Relaxed structures from a DFT study of these cases:
- (benzene)(1,3-cyclohexadiene)ruthenium adsorbed on amorphous TiO2 with 4.1 OH per nm²
- the reaction O-H* + Ru(C6H6)(chd) → O-Ru(C6H6)(chd·H)* (Ru(C6H6)(chd) = (benzene)(1,3-cyclohexadiene)ruthenium) on amorphous TiO2 with 4.1 OH per nm²
- the reaction Ru(C6H6)(chd) → Ru(C6H6)* + chd (Ru(C6H6)(chd) = (benzene)(1,3-cyclohexadiene)ruthenium) on amorphous TiO2 with 4.1 OH per nm²
- the reaction O-H* + Ru(C6H6)(chd) → O-Ru(chd)(C6H6·H)* (Ru(C6H6)(chd) = (benzene)(1,3-cyclohexadiene)ruthenium) on amorphous TiO2 with 4.1 OH per nm²

They can include metastable forms and reference structures, such as a clean host or a free molecule. Learned potentials proposed many of the starting structures, and made any amorphous part.

A slab (C6H12O75RuTi36), relaxed in r2SCAN+rVV10 with the first 47 atoms held:
130
Lattice="13 0 0 -6.5 11.2583 0 0 0 32.5" pbc="T T F"
O 7.145 3.862 6
O -3.152 5.491 6.403
O 4.19 3.112 6.476
O 3.922 0.177 6.751
Ti 8.773 4.061 6.781
O -2.293 8.465 6.923
O 9.6 2.466 7.042
Ti 5.65 3.967 7.07
Ti -2.344 6.75 7.476
Ti 3.905 1.723 7.724
O 5.365 5.664 7.66
Ti -2.189 10.043 7.885
O -0.652 6.258 7.987
Ti 9.406 1.253 8.396
O 8.118 4.448 8.43
O 4.618 8.38 8.356
O 4.009 11.092 8.418
O 5.609 2.754 8.466
O 7.615 0.843 8.588
O 2.293 1.978 8.579
O -0.467 9.516 8.633
O -3.709 9.711 8.83
Ti 5.281 6.845 9.042
O 4.681 0.531 9.054
O -3.212 6.684 9.059
O 7.301 7.459 9.077
O 1.489 4.777 9.332
O 6.505 10.214 9.358
Ti 4.756 9.804 9.48
Ti 6.247 1.338 9.596
Ti 8.244 5.801 9.605
Ti 0.101 5.889 9.558
Ti -5.105 9.102 9.731
O 9.809 2.031 9.945
O 3.756 6.204 9.909
Ti 1.299 1.832 10.098
Ti 0.307 9.35 10.187
O 2.165 9.78 10.227
O -0.526 1.768 10.281
O 6.402 5.481 10.282
O 0.693 7.411 10.531
Ti 2.87 4.807 10.566
O -1.097 5.112 10.661
O 4.293 3.589 10.766
O 5.373 8.192 10.752
O -0.17 11.157 10.923
O 1.778 0.325 10.963
O 6.783 2.58 11.079
O 8.905 5.028 11.147
Ti 10.973 1.41 11.206
O -1.339 8.921 11.242
O 1.814 3.045 11.388
Ti 5.821 4.22 11.412
O 4.444 10.669 11.372
O -4.376 8.949 11.496
Ti -2.451 4.959 11.844
O 1.964 5.567 12.029
Ti 2.605 10.131 11.956
O 8.829 0.751 12.139
O 10.749 3.056 12.132
Ti 1.49 7.298 12.29
Ti 5.017 7.423 12.303
O 3.137 8.079 12.319
Ti -2.733 8.642 12.416
O 4.652 5.549 12.453
O 0.954 9.317 12.464
O -2.454 6.728 12.593
Ti -0.803 10.38 12.565
Ti -4.442 10.958 12.59
Ti 7.481 1.832 12.692
O -2.664 10.688 12.764
O 6.789 6.968 12.883
O 11.782 1.142 13.144
Ti 1.779 2.961 13.232
O 6.324 3.842 13.345
O 7.053 10.09 13.365
O 6.36 0.71 13.471
O 1.854 1.249 13.616
O -2.317 4.671 13.83
Ti 5.257 10.682 13.785
Ti -1.497 2.949 13.911
H 0.242 5.916 13.933
O 0.516 6.846 13.906
Ti 7.352 8.284 13.944
O 5.161 8.567 13.874
O 0.228 3.561 14.003
O 3.303 3.603 14.041
O -1.237 9.069 13.978
O 3.338 10.387 14.019
Ti 4.712 4.667 14.142
O -3.818 8.096 14.127
O 8.398 2.579 14.2
Ti -2.984 6.35 14.442
H 7.112 0.373 14.951
Ti 7.468 4.051 15.105
O 8.395 5.553 15.065
O 4.217 6.257 15.081
Ti -0.449 8.191 15.298
O 10.778 2.39 15.468
O 1.313 8.818 15.498
O 5.675 10.99 15.548
O 7.824 0.328 15.631
O -1.681 6.75 15.553
Ti 5.06 7.838 15.736
O 6.87 8.222 15.706
Ti 2.591 10.024 15.656
O 5.741 4.354 15.773
Ti 9.076 1.836 15.862
H 1.508 4.634 15.906
H 6.444 10.523 15.9
H 2.87 2.614 16.374
O 3.881 8.921 16.473
O 8.163 3.169 16.613
H 10.788 0.217 16.813
C 2.124 4.598 16.797
O 9.816 0.282 16.855
Ru 4.214 5.189 16.915
O -0.961 8.966 16.89
C 2.894 3.448 17.063
H 6.49 6.397 17.147
H -1.848 8.763 17.201
O 5.577 6.68 17.296
H 1.737 6.674 17.354
C 2.243 5.754 17.623
C 3.816 3.451 18.149
H 4.498 2.62 18.274
C 3.149 5.743 18.703
C 3.939 4.586 18.976
H 3.34 6.662 19.242
H 4.702 4.619 19.742

A slab (C6H12O75RuTi36), relaxed in r2SCAN+rVV10 with the first 47 atoms held:
130
Lattice="13 0 0 -6.5 11.2583 0 0 0 32.5" pbc="T T F"
O 7.145 3.862 6
O -3.152 5.491 6.403
O 4.19 3.112 6.476
O 3.922 0.177 6.751
Ti 8.773 4.061 6.781
O -2.293 8.465 6.923
O 9.6 2.466 7.042
Ti 5.65 3.967 7.07
Ti -2.344 6.75 7.476
Ti 3.905 1.723 7.724
O 5.365 5.664 7.66
Ti -2.189 10.043 7.885
O -0.652 6.258 7.987
Ti 9.406 1.253 8.396
O 8.118 4.448 8.43
O 4.618 8.38 8.356
O 4.009 11.092 8.418
O 5.609 2.754 8.466
O 7.615 0.843 8.588
O 2.293 1.978 8.579
O -0.467 9.516 8.633
O -3.709 9.711 8.83
Ti 5.281 6.845 9.042
O 4.681 0.531 9.054
O -3.212 6.684 9.059
O 7.301 7.459 9.077
O 1.489 4.777 9.332
O 6.505 10.214 9.358
Ti 4.756 9.804 9.48
Ti 6.247 1.338 9.596
Ti 8.244 5.801 9.605
Ti 0.101 5.889 9.558
Ti -5.105 9.102 9.731
O 9.809 2.031 9.945
O 3.756 6.204 9.909
Ti 1.299 1.832 10.098
Ti 0.307 9.35 10.187
O 2.165 9.78 10.227
O -0.526 1.768 10.281
O 6.402 5.481 10.282
O 0.693 7.411 10.531
Ti 2.87 4.807 10.566
O -1.097 5.112 10.661
O 4.293 3.589 10.766
O 5.373 8.192 10.752
O -0.17 11.157 10.923
O 1.778 0.325 10.963
O 6.764 2.58 11.112
Ti 10.976 1.426 11.21
O 8.889 5.036 11.152
O -1.393 8.962 11.187
O 1.819 3.063 11.346
Ti 5.811 4.238 11.44
O 4.465 10.673 11.393
O -4.417 8.783 11.463
Ti -2.463 4.963 11.83
Ti 2.613 10.101 12.002
O 8.831 0.734 12.146
O 10.72 3.067 12.117
O 1.916 5.493 12.077
Ti 1.454 7.289 12.311
Ti 5.015 7.395 12.272
O 3.1 8.049 12.331
O 4.597 5.541 12.415
Ti -2.77 8.602 12.357
O 0.909 9.286 12.436
O -2.404 6.726 12.565
Ti -0.835 10.363 12.552
Ti 2.048 0.021 12.71
Ti 7.47 1.785 12.69
O 6.764 6.932 12.834
O -2.774 10.654 12.783
O 11.789 1.199 13.149
Ti 1.777 3.32 13.193
O 6.272 3.922 13.395
O -5.81 10.243 13.392
O 6.306 0.7 13.467
O 1.938 1.58 13.624
Ti 5.134 10.648 13.583
O 5.231 8.656 13.687
O -2.376 4.672 13.807
Ti 7.396 8.346 13.763
Ti -1.516 2.968 13.898
O 0.512 6.885 13.933
O -1.291 9.021 13.882
O 0.182 3.705 13.959
H 0.202 5.966 13.973
O 3.181 10.322 14.041
O -3.793 8.089 14.058
O 8.344 2.595 14.182
O 3.232 3.894 14.153
Ti 4.721 4.866 14.195
Ti -2.994 6.357 14.424
H 7.014 0.433 15.013
O 4.371 6.542 15.006
Ti 7.431 4.108 15.11
O 8.406 5.572 15.058
Ti -0.601 8.269 15.335
O 10.759 2.398 15.445
O 6.996 8.255 15.513
O 5.51 10.447 15.544
O -1.709 6.736 15.566
O 7.741 0.394 15.673
Ti 5.127 8.24 15.659
O 1.104 8.874 15.662
Ti 2.47 10.038 15.695
H 6.465 10.515 15.671
Ti 9.035 1.863 15.838
O 5.758 4.555 15.82
H 1.576 4.996 15.879
H 2.883 2.991 16.534
O 3.669 8.891 16.504
O 8.145 3.199 16.597
O -1.362 9.182 16.731
H 10.741 0.168 16.776
O 9.777 0.297 16.818
C 2.171 5.016 16.783
Ru 4.271 5.57 16.896
H -2.307 9.069 16.877
H 6.542 6.786 16.994
H 1.836 7.141 17.142
C 2.91 3.875 17.157
O 5.643 7.067 17.22
C 2.299 6.233 17.512
C 3.806 3.948 18.261
H 4.466 3.115 18.47
C 3.183 6.295 18.605
C 3.941 5.146 18.991
H 3.392 7.254 19.061
H 4.694 5.227 19.763

A slab (C12H20O75RuTi36), relaxed in r2SCAN+rVV10 with the first 47 atoms held:
144
Lattice="13 0 0 -6.5 11.2583 0 0 0 32.5" pbc="T T F"
O 7.145 3.862 6
O -3.152 5.491 6.403
O 4.19 3.112 6.476
O 3.922 0.177 6.751
Ti 8.773 4.061 6.781
O -2.293 8.465 6.923
O 9.6 2.466 7.042
Ti 5.65 3.967 7.07
Ti -2.344 6.75 7.476
Ti 3.905 1.723 7.724
O 5.365 5.664 7.66
Ti -2.189 10.043 7.885
O -0.652 6.258 7.987
Ti 9.406 1.253 8.396
O 8.118 4.448 8.43
O 4.618 8.38 8.356
O 4.009 11.092 8.418
O 5.609 2.754 8.466
O 7.615 0.843 8.588
O 2.293 1.978 8.579
O -0.467 9.516 8.633
O -3.709 9.711 8.83
Ti 5.281 6.845 9.042
O 4.681 0.531 9.054
O -3.212 6.684 9.059
O 7.301 7.459 9.077
O 1.489 4.777 9.332
O 6.505 10.214 9.358
Ti 4.756 9.804 9.48
Ti 6.247 1.338 9.596
Ti 8.244 5.801 9.605
Ti 0.102 5.889 9.558
Ti -5.104 9.102 9.731
O 9.808 2.031 9.946
O 3.756 6.204 9.909
Ti 1.299 1.832 10.098
Ti 0.307 9.35 10.187
O 2.165 9.78 10.227
O -0.526 1.768 10.281
O 6.402 5.481 10.282
O 0.693 7.411 10.531
Ti 2.87 4.807 10.566
O -1.097 5.112 10.661
O 4.293 3.589 10.766
O 5.373 8.192 10.752
O -0.17 11.157 10.923
O 1.778 0.325 10.963
O 6.78 2.57 11.078
Ti 10.987 1.422 11.197
O 8.904 5.038 11.155
O -1.4 8.985 11.238
O 1.809 3.078 11.347
O 4.391 10.722 11.279
Ti 5.807 4.259 11.446
O -4.382 8.759 11.431
Ti -2.453 4.955 11.841
Ti 2.662 10.113 11.959
O 10.707 3.056 12.148
O 1.96 5.513 12.1
O 8.779 0.72 12.155
Ti 1.493 7.29 12.306
Ti -2.811 8.575 12.332
O 4.681 5.581 12.376
Ti 5.059 7.498 12.355
O 3.12 8.126 12.364
O 0.928 9.357 12.426
O -2.442 6.76 12.539
Ti -0.764 10.425 12.612
Ti 2.133 0.088 12.727
Ti 7.467 1.833 12.675
O -2.71 10.651 12.697
O 6.784 6.981 13.001
O 11.904 1.181 13.095
Ti 1.864 3.392 13.214
O 6.34 3.898 13.325
O 6.278 0.729 13.473
O 5.433 8.972 13.462
O 2.13 1.645 13.604
O -5.609 10.331 13.602
O -2.238 4.739 13.804
O 0.476 6.903 13.841
Ti -1.463 3.001 13.885
O -1.244 9.122 13.857
Ti 5.392 10.793 13.906
O 0.251 3.678 13.951
H 0.237 5.971 13.971
Ti 7.312 8.364 14.003
O 3.462 10.479 14.018
O 8.382 2.586 14.138
O -3.803 8.164 14.064
O 3.256 4.013 14.225
Ti 4.782 4.939 14.201
Ti -2.94 6.431 14.448
O 4.384 6.673 14.694
H 7.094 0.348 14.999
O 8.508 5.597 15.04
Ti 7.488 4.135 15.064
Ti -0.466 8.357 15.335
H 4.882 0.306 15.429
O 10.789 2.393 15.391
O 1.388 8.852 15.409
O 7.85 0.324 15.614
O -1.678 6.86 15.581
H -3.257 9.989 15.599
Ti 2.678 10.019 15.634
O 5.864 4.608 15.702
O 6.719 8.173 15.709
O 5.764 11.073 15.664
Ti 9.066 1.849 15.802
H 3.755 1.564 15.871
H 6.215 10.329 16.096
H -4.415 11.228 16.061
C 4.167 0.601 16.196
Ti 5.017 7.574 16.154
C -3.437 10.796 16.31
O 3.949 8.971 16.484
O 8.17 3.17 16.555
O -0.986 9.333 16.624
O 9.812 0.332 16.851
H 10.785 0.303 16.862
H 5.403 5.634 17.426
C 4.893 0.801 17.502
H 5.791 1.411 17.464
O 5.052 6.518 17.62
C -3.518 10.212 17.699
H -4.143 9.33 17.811
H 0.84 7.829 17.906
H 1.559 10.147 18.427
Ru -1.435 10.085 18.479
C 4.182 0.773 18.723
H -1.401 7.108 18.679
C -3.339 11.036 18.829
C 0.565 8.18 18.902
C 0.751 9.675 18.975
C -0.908 7.955 19.143
H 4.474 1.36 19.586
H 1.206 7.63 19.608
H -3.831 10.85 19.778
C 0.138 10.406 19.992
H 6.953 0.161 20.217
C -1.568 8.64 20.159
H -2.546 8.324 20.503
C -1.04 9.889 20.608
H -1.562 10.464 21.362

A slab (C12H20O75RuTi36), relaxed in r2SCAN+rVV10 with the first 47 atoms held:
144
Lattice="13 0 0 -6.5 11.2583 0 0 0 32.5" pbc="T T F"
O 7.145 3.862 6
O -3.152 5.491 6.403
O 4.19 3.112 6.476
O 3.922 0.177 6.751
Ti 8.773 4.061 6.781
O -2.293 8.465 6.923
O 9.6 2.466 7.042
Ti 5.65 3.967 7.07
Ti -2.344 6.75 7.476
Ti 3.905 1.723 7.724
O 5.365 5.664 7.66
Ti -2.189 10.043 7.885
O -0.652 6.258 7.987
Ti 9.406 1.253 8.396
O 8.118 4.448 8.43
O 4.618 8.38 8.356
O 4.009 11.092 8.418
O 5.609 2.754 8.466
O 7.615 0.843 8.588
O 2.293 1.978 8.579
O -0.467 9.516 8.633
O -3.709 9.711 8.83
Ti 5.281 6.845 9.042
O 4.681 0.531 9.054
O -3.212 6.684 9.059
O 7.301 7.459 9.077
O 1.489 4.777 9.332
O 6.505 10.214 9.358
Ti 4.756 9.804 9.48
Ti 6.247 1.338 9.596
Ti 8.244 5.801 9.605
Ti 0.102 5.889 9.558
Ti -5.104 9.102 9.731
O 9.808 2.031 9.946
O 3.756 6.204 9.909
Ti 1.299 1.832 10.098
Ti 0.307 9.35 10.187
O 2.165 9.78 10.227
O -0.526 1.768 10.281
O 6.402 5.481 10.282
O 0.693 7.411 10.531
Ti 2.87 4.807 10.566
O -1.097 5.112 10.661
O 4.293 3.589 10.766
O 5.373 8.192 10.752
O -0.17 11.157 10.923
O 1.778 0.325 10.963
O 6.78 2.57 11.077
Ti 10.988 1.424 11.197
O 8.904 5.04 11.155
O 1.809 3.078 11.345
O -1.396 8.987 11.26
O 4.389 10.723 11.276
Ti 5.807 4.259 11.446
O -4.39 8.755 11.434
Ti -2.453 4.958 11.841
Ti 2.666 10.113 11.96
O 10.705 3.058 12.146
O 1.965 5.511 12.101
O 8.771 0.712 12.162
Ti 1.496 7.289 12.306
Ti -2.826 8.578 12.337
O 4.683 5.584 12.375
Ti 5.061 7.501 12.356
O 3.124 8.127 12.369
O 0.931 9.351 12.424
O -2.449 6.766 12.539
Ti -0.754 10.404 12.625
Ti 2.134 0.095 12.727
Ti 7.456 1.828 12.676
O -2.716 10.637 12.72
O 6.788 6.98 12.999
O 11.913 1.184 13.088
Ti 1.872 3.4 13.214
O 6.338 3.897 13.322
O 6.257 0.734 13.476
O 5.448 8.981 13.452
O 2.148 1.653 13.598
O -5.595 10.339 13.617
O -2.229 4.745 13.799
O 0.464 6.888 13.823
Ti -1.456 3.004 13.879
O 0.259 3.682 13.947
H 0.221 5.956 13.944
O -1.216 9.151 13.915
Ti 5.396 10.802 13.912
Ti 7.312 8.365 13.997
O 3.481 10.486 14.029
O 8.378 2.587 14.13
O -3.795 8.181 14.071
O 3.261 4.021 14.23
Ti 4.787 4.943 14.202
Ti -2.935 6.432 14.449
O 4.405 6.679 14.698
H 7.092 0.337 15
O 8.507 5.6 15.033
H 4.6 0.727 15.081
Ti 7.495 4.133 15.059
O 10.787 2.404 15.377
Ti -0.428 8.331 15.365
O 1.423 8.832 15.351
H -3.412 10.035 15.382
O 7.858 0.318 15.603
O -1.675 6.856 15.578
Ti 2.687 10.015 15.647
O 5.863 4.585 15.704
O 6.736 8.182 15.708
O 5.78 11.107 15.664
Ti 9.067 1.846 15.796
C 4.054 0.616 16.008
H 6.283 10.4 16.097
Ti 5.034 7.582 16.159
C -3.352 10.78 16.166
O 8.169 3.17 16.547
O 3.969 8.977 16.49
O -0.909 9.292 16.685
H 10.814 0.332 16.818
O 9.841 0.353 16.829
H 4.955 2.344 16.946
C 4.265 1.516 17.06
H 5.448 5.64 17.415
C -4.055 10.574 17.359
H -4.715 9.722 17.468
O 5.081 6.516 17.616
H 1.104 9.744 17.56
Ru -1.858 10.68 17.84
C 3.614 1.285 18.299
H -0.894 7.679 18.341
C 2.734 0.176 18.459
C 1.07 9.925 18.637
H 2.05 10.314 18.929
H 6.861 0.744 18.974
H 1.456 7.826 18.986
C 0.023 10.97 18.953
H 3.822 1.93 19.144
C -0.668 8.161 19.294
C 0.795 8.609 19.366
H -4.222 11.251 19.425
C -1.604 9.32 19.554
C -1.065 10.613 19.796
H -2.544 9.075 20.042
H -0.849 7.405 20.066
H 4.947 0.072 20.448
H 1.049 8.755 20.421

A slab (C12H20O75RuTi36), relaxed in r2SCAN+rVV10 with the first 47 atoms held:
144
Lattice="13 0 0 -6.5 11.2583 0 0 0 32.5" pbc="T T F"
O 7.145 3.862 6
O -3.152 5.491 6.403
O 4.19 3.112 6.476
O 3.922 0.177 6.751
Ti 8.773 4.061 6.781
O -2.293 8.465 6.923
O 9.6 2.466 7.042
Ti 5.65 3.967 7.07
Ti -2.344 6.75 7.476
Ti 3.905 1.723 7.724
O 5.365 5.664 7.66
Ti -2.189 10.043 7.885
O -0.652 6.258 7.987
Ti 9.406 1.253 8.396
O 8.118 4.448 8.43
O 4.618 8.38 8.356
O 4.009 11.092 8.418
O 5.609 2.754 8.466
O 7.615 0.843 8.588
O 2.293 1.978 8.579
O -0.467 9.516 8.633
O -3.709 9.711 8.83
Ti 5.281 6.845 9.042
O 4.681 0.531 9.054
O -3.212 6.684 9.059
O 7.301 7.459 9.077
O 1.489 4.777 9.332
O 6.505 10.214 9.358
Ti 4.756 9.804 9.48
Ti 6.247 1.338 9.596
Ti 8.244 5.801 9.605
Ti 0.102 5.889 9.558
Ti -5.104 9.102 9.731
O 9.808 2.031 9.946
O 3.756 6.204 9.909
Ti 1.299 1.832 10.098
Ti 0.307 9.35 10.187
O 2.165 9.78 10.227
O -0.526 1.768 10.281
O 6.402 5.481 10.282
O 0.693 7.411 10.531
Ti 2.87 4.807 10.566
O -1.097 5.112 10.661
O 4.293 3.589 10.766
O 5.373 8.192 10.752
O -0.17 11.157 10.923
O 1.778 0.325 10.963
O 6.775 2.57 11.083
Ti 10.988 1.433 11.198
O 8.905 5.049 11.16
O 1.815 3.078 11.339
O -1.388 8.984 11.27
O 4.389 10.732 11.27
Ti 5.805 4.259 11.446
O -4.399 8.767 11.434
Ti -2.451 4.967 11.845
Ti 2.667 10.132 11.948
O 1.958 5.521 12.094
O 8.77 0.721 12.157
O 10.694 3.065 12.152
Ti 1.505 7.298 12.296
Ti -2.836 8.583 12.333
O 4.67 5.588 12.36
Ti 5.053 7.504 12.352
O 3.121 8.131 12.353
O 0.935 9.335 12.413
O -2.44 6.773 12.535
Ti 2.153 0.075 12.727
Ti 7.444 1.824 12.683
Ti -0.741 10.375 12.657
O -2.698 10.605 12.749
O 6.771 6.975 12.994
O 11.935 1.198 13.084
Ti 1.879 3.374 13.205
O 6.317 3.903 13.323
O 5.447 8.996 13.434
O 6.271 0.712 13.487
O 2.155 1.631 13.595
O -5.587 10.34 13.624
O -2.211 4.765 13.808
Ti -1.457 3.02 13.875
O 0.266 3.685 13.919
O 0.494 6.856 13.866
O -1.166 9.085 13.95
Ti 5.441 10.819 13.904
H 0.247 5.919 13.953
O -3.815 8.189 14.046
Ti 7.294 8.356 13.996
O 3.508 10.537 14.005
O 8.358 2.603 14.134
O 3.258 4.01 14.213
Ti 4.766 4.959 14.187
Ti -2.964 6.456 14.434
O 4.33 6.694 14.661
H 7.098 0.374 15.026
Ti 7.467 4.168 15.05
O 8.479 5.634 14.995
O 1.438 8.974 15.202
Ti -0.257 8.227 15.317
O 10.785 2.421 15.372
O 7.862 0.371 15.633
O -1.754 6.923 15.616
Ti 2.733 10.113 15.61
O 5.854 4.674 15.687
H 1.486 5.23 15.721
O 6.669 8.133 15.682
O 5.774 11.1 15.669
Ti 9.058 1.906 15.806
Ti 4.966 7.563 16.142
H 6.182 10.359 16.143
H -0.681 4.498 16.219
O 8.181 3.249 16.543
O 3.923 8.989 16.457
O 9.843 0.399 16.834
C 1.259 5.263 16.787
H 1.875 7.384 16.833
O -0.823 9.235 16.787
H -4.668 9.74 16.798
H 10.815 0.396 16.854
H -1.617 9.769 16.954
C -0.032 4.51 17.099
H 8.405 7.316 17.138
H 0.164 3.458 17.345
H 2.115 4.793 17.287
C 1.148 6.703 17.265
H 5.32 5.636 17.484
C -3.98 9.317 17.52
O 4.961 6.526 17.615
Ru -0.939 7.263 17.679
C -3.918 7.956 17.692
C -0.78 5.187 18.222
H -3.29 11.249 18.231
C -3.176 10.173 18.314
H -1.67 4.667 18.568
C -3.006 7.37 18.608
C 0.874 6.908 18.662
H -3.185 6.353 18.935
C -0.118 6.015 19.17
C -2.296 9.642 19.224
H 1.377 7.636 19.287
C -2.138 8.232 19.355
H -1.71 10.296 19.859
H -0.473 6.109 20.191
H -1.662 7.872 20.258
